Relaxed structures from a DFT study of gaseous SbH2(OEt); name: ethoxodihydridoantimony

They can include metastable forms and fragments. An ion may have rearranged or come apart. Learned potentials proposed many of the starting structures.

The neutral form of SbH2(OEt) (2 C, 7 H, 1 O and 1 Sb atoms, singlet), relaxed in ωB97X-D3(BJ):
11
pbc="F F F"
Sb 1.567 2.055 0.407
H 2.635 1.022 -0.448
H 0.838 2.522 -1.071
C -1.143 -1.213 0.397
C -0.136 -0.233 -0.175
O 0.261 0.67 0.846
H -0.7 -1.774 1.223
H -1.465 -1.92 -0.372
H -2.02 -0.681 0.773
H -0.578 0.321 -1.016
H 0.741 -0.77 -0.564

The cation of SbH2(OEt) (2 C, 7 H, 1 O and 1 Sb atoms, charge +1, doublet), relaxed in ωB97X-D3(BJ):
11
pbc="F F F"
Sb 0.802 1.648 0.968
H 0.953 0.489 2.185
H 2.292 2.405 0.801
C -0.897 -0.915 0.089
C -0.181 -0.285 -1.079
O 0.776 0.732 -0.689
H -0.203 -1.412 0.772
H -1.598 -1.669 -0.274
H -1.492 -0.173 0.64
H -0.869 0.193 -1.78
H 0.418 -1.013 -1.632

The anion of SbH2(OEt) (2 C, 7 H, 1 O and 1 Sb atoms, charge -1, doublet), relaxed in ωB97X-D3(BJ):
11
pbc="F F F"
Sb 1.57 0.893 1.725
H 1.59 -0.27 3.112
H 2.025 -0.465 0.773
C -1.296 -0.386 -0.481
C -0.013 0.314 -0.945
O 0.367 1.346 -0.115
H -1.138 -0.819 0.512
H -1.595 -1.186 -1.172
H -2.112 0.34 -0.405
H -0.178 0.693 -1.974
H 0.779 -0.46 -1.031

The neutral form of SbH(OEt) (2 C, 6 H, 1 O and 1 Sb atoms, doublet), relaxed in ωB97X-D3(BJ):
10
pbc="F F F"
Sb -0.266 0.827 2.439
H 0.437 -0.734 2.314
C 0.669 0.114 -0.929
C -0.682 -0.191 -0.304
O -1.055 0.789 0.652
H 0.662 1.11 -1.378
H 0.909 -0.619 -1.704
H 1.46 0.081 -0.173
H -0.67 -1.188 0.156
H -1.463 -0.19 -1.072

The cation of SbH(OEt) (2 C, 6 H, 1 O and 1 Sb atoms, charge +1, singlet), relaxed in ωB97X-D3(BJ):
10
pbc="F F F"
Sb -1.145 1.436 2.027
H -0.907 -0.161 2.599
C 0.994 -0.168 -0.823
C -0.444 -0.243 -0.368
O -0.822 1.032 0.24
H 1.14 0.662 -1.516
H 1.25 -1.097 -1.338
H 1.673 -0.052 0.026
H -0.608 -1.043 0.359
H -1.132 -0.366 -1.205

The anion of SbH(OEt) (2 C, 6 H, 1 O and 1 Sb atoms, charge -1, singlet), relaxed in ωB97X-D3(BJ):
10
pbc="F F F"
Sb -0.601 2.308 1.643
H 0.09 3.177 0.312
C -0.1 -1.352 -0.595
C 0.276 -0.042 0.092
O -0.873 0.604 0.537
H -0.626 -2.007 0.107
H -0.766 -1.157 -1.44
H 0.791 -1.875 -0.963
H 0.838 0.591 -0.62
H 0.97 -0.247 0.927
